Relaxed structures from a DFT study of P on C's site at the extrinsic stacking fault on (111) in SiC (F-43m)

They can include metastable forms and reference structures, such as a clean host or a free molecule. Learned potentials proposed many of the starting structures, and made any amorphous part.

A guest at one site (C119PSi120, charge +1), relaxed in r2SCAN:
240
Lattice="9.2414 -5.3355 0 0 10.671 0 0 0 25.1666" pbc="T T T"
Si 7.697 -2.665 0.005
Si 6.195 -0.008 0
Si 9.231 0.035 0
Si 7.675 2.642 0
Si 4.624 2.67 0.005
Si 6.125 5.327 0
Si 3.09 5.371 0
Si 1.54 8 0.005
Si 4.645 7.978 0
Si 3.287 -0.119 0.083
Si 1.54 2.907 0.083
Si 9.034 5.216 0.083
C 4.627 -2.67 1.888
C 7.702 -2.668 1.886
C 3.106 -0.015 1.929
C 6.167 -0.004 1.888
C 1.54 2.699 1.929
C 4.619 2.668 1.886
C 7.693 2.665 1.888
C 0 5.344 1.888
C 3.079 5.344 1.888
C 6.154 5.331 1.888
C 9.214 5.321 1.929
C 1.54 8.005 1.886
Si 9.232 -3.551 2.529
Si 7.706 -0.888 2.524
Si 3.089 1.784 2.53
Si 6.158 1.774 2.524
Si 9.237 1.783 2.524
Si 4.615 4.447 2.524
Si 3.083 7.119 2.524
Si 6.162 7.109 2.524
Si 1.54 9.772 2.53
Si 4.645 -0.903 2.553
Si 7.675 4.432 2.553
Si 1.54 4.476 2.553
C 6.163 -3.559 4.404
C 1.54 -0.889 4.407
C 4.63 -0.894 4.421
C 7.703 -0.89 4.404
C -0.001 1.779 4.407
C 3.08 1.779 4.407
C 6.158 1.777 4.405
C 9.24 1.782 4.404
C 4.617 4.446 4.404
C 7.691 4.441 4.421
C 1.54 4.457 4.421
C 3.081 7.117 4.404
Si 3.082 -1.779 5.041
Si 6.168 -1.782 5.044
Si 1.54 0.89 5.037
Si 4.622 0.888 5.041
Si 7.701 0.889 5.036
Si 0 3.559 5.041
Si 3.08 3.559 5.041
Si 6.153 3.553 5.044
Si 9.239 3.557 5.041
Si 1.54 6.233 5.044
Si 4.62 6.225 5.036
Si 7.699 6.224 5.041
C 7.701 -4.446 6.92
C 3.08 -1.778 6.92
C 6.164 -1.78 6.922
C 1.54 0.889 6.918
C 4.62 0.889 6.92
C 7.701 0.889 6.917
C 0 3.557 6.92
C 3.08 3.557 6.92
C 6.158 3.555 6.922
C 1.54 6.229 6.922
C 4.621 6.225 6.917
C 0 8.893 6.92
Si 4.621 -2.668 7.547
Si 0 0 7.548
Si 3.08 0 7.548
Si 6.162 0 7.547
Si 1.54 2.668 7.548
Si 7.7 2.667 7.547
Si 0 5.336 7.547
Si 3.08 5.336 7.547
Si 6.16 5.335 7.547
Si 7.703 -2.669 7.55
Si 4.619 2.667 7.55
Si 1.54 8.005 7.55
C 4.621 -2.668 9.429
C 7.702 -2.668 9.431
C 0 0 9.429
C 3.08 0 9.429
C 6.161 0 9.429
C 1.54 2.667 9.429
C 4.62 2.667 9.431
C 7.701 2.667 9.429
C 0 5.336 9.429
C 3.081 5.336 9.429
C 6.161 5.335 9.429
C 1.54 8.004 9.431
Si 6.161 -3.557 10.06
Si 1.54 -0.889 10.061
Si 4.621 -0.89 10.06
Si 7.702 -0.89 10.06
Si 0.001 1.778 10.061
Si 3.08 1.778 10.061
Si 6.161 1.778 10.06
Si 1.54 4.446 10.06
Si 4.621 4.446 10.06
Si 7.701 4.446 10.06
Si 0 7.114 10.06
Si 3.081 7.114 10.06
C 6.161 -3.557 11.95
C 4.621 -0.89 11.95
C 7.702 -0.89 11.95
C 6.161 1.778 11.95
C 1.541 4.446 11.95
C 4.621 4.446 11.95
C 7.701 4.446 11.95
C 0 7.114 11.95
C 3.081 7.114 11.95
C 1.541 -0.89 11.951
C 0.001 1.778 11.951
C 3.081 1.778 11.951
Si 4.621 -2.668 12.571
Si 7.701 -2.668 12.572
Si 0 0 12.572
Si 3.081 0 12.572
Si 6.162 0 12.571
Si 1.541 2.668 12.572
Si 4.621 2.668 12.572
Si 7.702 2.667 12.571
Si 0 5.335 12.571
Si 3.081 5.335 12.571
Si 6.161 5.335 12.571
Si 1.541 8.003 12.572
C 4.621 -2.668 14.457
C 7.701 -2.667 14.458
C 0 0 14.458
C 3.081 0 14.458
C 6.162 0 14.457
C 1.541 2.668 14.458
C 4.622 2.668 14.458
C 7.702 2.667 14.457
C 0 5.335 14.457
C 3.081 5.335 14.457
C 6.161 5.336 14.457
C 1.541 8.002 14.458
Si 7.701 -4.446 15.084
Si 3.081 -1.78 15.084
Si 6.159 -1.778 15.083
Si 1.541 0.889 15.084
Si 4.622 0.889 15.084
Si 7.701 0.889 15.086
Si 0 3.557 15.084
Si 3.081 3.557 15.084
Si 6.163 3.558 15.084
Si 1.541 6.222 15.084
Si 4.621 6.225 15.086
Si 0 8.892 15.084
C 7.7 -4.445 16.978
C 6.157 -1.776 16.977
C 9.24 -1.778 16.978
C 1.54 0.889 16.978
C 4.622 0.891 16.978
C 7.701 0.889 16.981
C 3.082 3.557 16.978
C 6.165 3.56 16.977
C 1.54 6.22 16.977
C 4.621 6.225 16.981
C 0.001 8.891 16.978
C 3.08 8.891 16.978
Si 4.62 -2.668 17.599
Si 7.695 -2.664 17.59
Si 3.082 -0.001 17.592
Si 6.16 0.001 17.599
Si 1.54 2.67 17.592
Si 4.627 2.671 17.59
Si 7.702 2.668 17.599
Si -0.001 5.335 17.599
Si 3.081 5.335 17.599
Si 6.162 5.337 17.599
Si 9.24 5.335 17.592
Si 1.54 7.997 17.59
C 4.618 -2.667 19.492
C 7.688 -2.66 19.477
C 3.082 -0.001 19.484
C 6.159 0.002 19.492
C 9.24 -0.002 19.492
C 1.54 2.67 19.484
C 4.633 2.675 19.477
C 7.703 2.668 19.492
C 3.081 5.334 19.492
C 6.162 5.338 19.492
C 9.24 5.335 19.484
C 1.54 7.989 19.477
Si 6.157 -3.555 20.113
Si 9.222 -3.546 20.077
Si 4.621 -0.889 20.112
Si 7.698 -0.887 20.113
Si 3.099 1.79 20.077
Si 6.164 1.78 20.113
Si 1.54 4.448 20.112
Si 4.623 4.449 20.113
Si 7.7 4.446 20.112
Si -0.001 7.111 20.113
Si 3.081 7.111 20.113
Si 1.54 9.76 20.077
C 6.159 -3.555 22.009
C 9.214 -3.541 21.967
C 4.622 -0.89 22.01
C 7.699 -0.888 22.009
C 3.107 1.795 21.967
C 6.162 1.78 22.009
C 1.54 4.449 22.01
C 4.622 4.447 22.009
C 7.698 4.446 22.01
C 0 7.113 22.009
C 3.08 7.113 22.009
C 1.54 9.751 21.967
Si 1.54 0.89 22.377
Si 3.09 -1.784 22.629
Si 6.163 -1.78 22.637
Si 4.631 0.884 22.629
Si 7.701 0.89 22.633
Si -0.001 3.57 22.629
Si 3.08 3.57 22.629
Si 6.157 3.556 22.637
Si 9.23 3.551 22.629
Si 1.54 6.229 22.637
Si 4.62 6.225 22.633
Si 7.69 6.219 22.629
C 6.166 -1.781 24.531
C 9.217 -1.734 24.531
P 1.539 0.89 24.526
C 4.669 0.888 24.531
C 7.7 0.89 24.527
C 9.215 3.515 24.531
C 3.103 3.601 24.531
C 6.154 3.554 24.531
C 1.54 6.232 24.531
C 4.62 6.225 24.527
C 7.651 6.224 24.531
C 3.106 8.851 24.531

A guest at one site (C119PSi120, charge +1), relaxed in r2SCAN:
240
Lattice="9.2414 -5.3355 0 0 10.671 0 0 0 25.1666" pbc="T T T"
C 4.627 -2.671 1.88
C 7.678 -2.624 1.879
P 0 0 1.875
C 3.13 -0.001 1.879
C 6.161 0 1.875
C 7.675 2.626 1.879
C 1.564 2.712 1.879
C 4.615 2.665 1.88
C 0 5.343 1.88
C 3.081 5.336 1.875
C 6.112 5.335 1.879
C 1.566 7.962 1.879
Si 6.157 -3.554 2.52
Si 4.656 -0.897 2.515
Si 7.691 -0.854 2.515
Si 3.085 1.781 2.52
Si 6.136 1.753 2.515
Si 4.586 4.438 2.515
Si 1.551 4.481 2.515
Si 0 7.11 2.52
Si 3.106 7.089 2.515
Si 1.748 -1.008 2.598
Si 0 2.018 2.598
Si 7.494 4.327 2.599
C 6.162 -3.557 4.402
C 1.567 -0.904 4.444
C 4.627 -0.893 4.403
C 7.702 -0.881 4.403
C 0 1.809 4.444
C 3.08 1.778 4.402
C 6.154 1.776 4.403
C 4.615 4.442 4.403
C 7.675 4.432 4.444
C 1.54 4.455 4.403
C 0 7.116 4.402
C 3.088 7.111 4.403
Si 7.692 -4.44 5.045
Si 6.167 -1.777 5.039
Si 1.55 0.895 5.045
Si 4.619 0.885 5.039
Si 7.698 0.894 5.039
Si 3.075 3.558 5.039
Si 1.544 6.23 5.039
Si 4.623 6.22 5.039
Si 0 8.883 5.045
Si 3.106 -1.792 5.068
Si 6.136 3.543 5.068
Si 0 3.587 5.068
C 7.701 -4.446 6.922
C 3.09 -1.783 6.936
C 6.164 -1.779 6.92
C 1.541 0.89 6.922
C 4.619 0.888 6.92
C 7.701 0.893 6.92
C 0 3.568 6.936
C 3.078 3.557 6.92
C 6.152 3.552 6.936
C 1.541 6.228 6.92
C 4.623 6.223 6.92
C 0 8.893 6.922
Si 4.628 -2.671 7.559
Si 7.702 -2.665 7.556
Si 0 0.001 7.552
Si 3.082 -0.001 7.556
Si 6.161 0.001 7.551
Si 1.54 2.67 7.556
Si 4.614 2.664 7.559
Si 7.7 2.668 7.556
Si 0 5.344 7.559
Si 3.081 5.336 7.551
Si 6.16 5.335 7.556
Si 1.542 8.003 7.556
C 4.624 -2.669 9.436
C 7.702 -2.667 9.434
C 0.001 0.001 9.432
C 3.081 0.001 9.434
C 6.162 0.001 9.431
C 1.541 2.668 9.434
C 4.618 2.667 9.436
C 7.702 2.668 9.434
C 0.001 5.34 9.436
C 3.081 5.336 9.431
C 6.162 5.336 9.434
C 1.541 8.004 9.434
Si 6.163 -3.557 10.07
Si 1.541 -0.889 10.067
Si 4.622 -0.889 10.067
Si 7.702 -0.888 10.067
Si 0.001 1.779 10.067
Si 3.08 1.778 10.07
Si 6.161 1.779 10.067
Si 1.541 4.448 10.067
Si 4.621 4.446 10.067
Si 7.702 4.447 10.067
Si 0.001 7.116 10.07
Si 3.082 7.114 10.067
C 6.162 -3.557 11.955
C 1.541 -0.889 11.954
C 4.622 -0.889 11.954
C 7.702 -0.889 11.954
C 0.001 1.779 11.954
C 3.081 1.779 11.956
C 6.162 1.779 11.954
C 1.541 4.447 11.954
C 4.621 4.447 11.954
C 7.702 4.447 11.954
C 0.001 7.115 11.955
C 3.081 7.114 11.954
Si 4.622 -2.667 12.579
Si 7.702 -2.667 12.579
Si 0.001 0 12.579
Si 3.081 0 12.579
Si 6.162 0 12.579
Si 1.541 2.668 12.579
Si 4.621 2.668 12.579
Si 7.702 2.668 12.579
Si 0.001 5.336 12.579
Si 3.081 5.336 12.579
Si 6.162 5.336 12.579
Si 1.541 8.004 12.579
C 4.621 -2.667 14.462
C 7.702 -2.667 14.462
C 0.001 0 14.462
C 3.081 0 14.462
C 6.162 0 14.462
C 1.541 2.668 14.462
C 4.622 2.668 14.462
C 7.702 2.668 14.462
C 0.001 5.336 14.462
C 3.081 5.336 14.462
C 6.161 5.336 14.462
C 1.541 8.004 14.462
Si 7.702 -4.446 15.091
Si 3.081 -1.778 15.091
Si 6.161 -1.778 15.091
Si 1.541 0.89 15.091
Si 4.622 0.89 15.091
Si 7.702 0.889 15.091
Si 0.001 3.557 15.091
Si 3.081 3.558 15.091
Si 6.162 3.558 15.091
Si 1.541 6.225 15.091
Si 4.621 6.225 15.091
Si 0.001 8.893 15.091
C 7.701 -4.446 16.983
C 3.08 -1.778 16.982
C 6.161 -1.778 16.983
C 1.541 0.89 16.983
C 4.622 0.89 16.983
C 7.702 0.889 16.983
C 0.001 3.556 16.982
C 3.082 3.558 16.983
C 6.162 3.558 16.982
C 1.541 6.224 16.983
C 4.621 6.226 16.983
C 0.001 8.893 16.983
Si 4.619 -2.666 17.602
Si 7.701 -2.667 17.602
Si 0.001 0 17.601
Si 3.082 0.001 17.602
Si 6.162 0 17.604
Si 1.541 2.669 17.602
Si 4.623 2.669 17.602
Si 7.702 2.668 17.602
Si 0.001 5.334 17.602
Si 3.081 5.336 17.604
Si 6.161 5.336 17.602
Si 1.541 8.003 17.602
C 4.617 -2.665 19.49
C 7.7 -2.667 19.49
C 0 0 19.49
C 3.082 0.002 19.49
C 6.161 0 19.494
C 1.542 2.668 19.49
C 4.625 2.67 19.49
C 7.702 2.667 19.49
C 0 5.331 19.49
C 3.081 5.336 19.494
C 6.16 5.337 19.49
C 1.54 8.002 19.49
Si 6.156 -3.553 20.105
Si 1.542 -0.89 20.107
Si 4.621 -0.888 20.114
Si 7.701 -0.89 20.114
Si 0 1.781 20.107
Si 3.087 1.782 20.105
Si 6.163 1.779 20.114
Si 1.541 4.446 20.114
Si 4.622 4.448 20.114
Si 7.7 4.446 20.107
Si 0 7.108 20.105
Si 3.08 7.114 20.114
C 6.149 -3.549 21.993
C 1.542 -0.89 22
C 4.62 -0.887 22.008
C 7.701 -0.891 22.008
C 0 1.781 22
C 3.093 1.786 21.993
C 6.164 1.779 22.008
C 1.542 4.444 22.008
C 4.622 4.449 22.008
C 7.7 4.446 22
C 0 7.1 21.992
C 3.078 7.115 22.008
Si 7.682 -4.435 22.592
Si 3.082 -1.779 22.628
Si 6.158 -1.776 22.628
Si 1.56 0.901 22.592
Si 4.624 0.891 22.628
Si 7.701 0.886 22.628
Si 0 3.558 22.628
Si 3.084 3.559 22.628
Si 6.16 3.557 22.628
Si 1.541 6.222 22.628
Si 4.618 6.227 22.628
Si 0 8.871 22.592
C 7.674 -4.43 24.482
C 3.083 -1.779 24.525
C 6.159 -1.777 24.524
C 1.568 0.905 24.482
C 4.622 0.891 24.524
C 7.702 0.888 24.524
C 0 3.56 24.525
C 3.083 3.558 24.524
C 6.159 3.556 24.525
C 1.54 6.223 24.524
C 4.619 6.226 24.524
C 0 8.862 24.482
Si 0 0 24.892
Si 7.701 -2.655 25.144
Si 3.091 -0.006 25.144
Si 6.161 0 25.149
Si 1.541 2.68 25.144
Si 7.691 2.662 25.144
Si 3.081 5.336 25.149
Si 6.151 5.33 25.144
Si 1.551 7.997 25.144
Si 4.624 -2.669 25.153
Si 4.618 2.666 25.153
Si 0 5.339 25.153
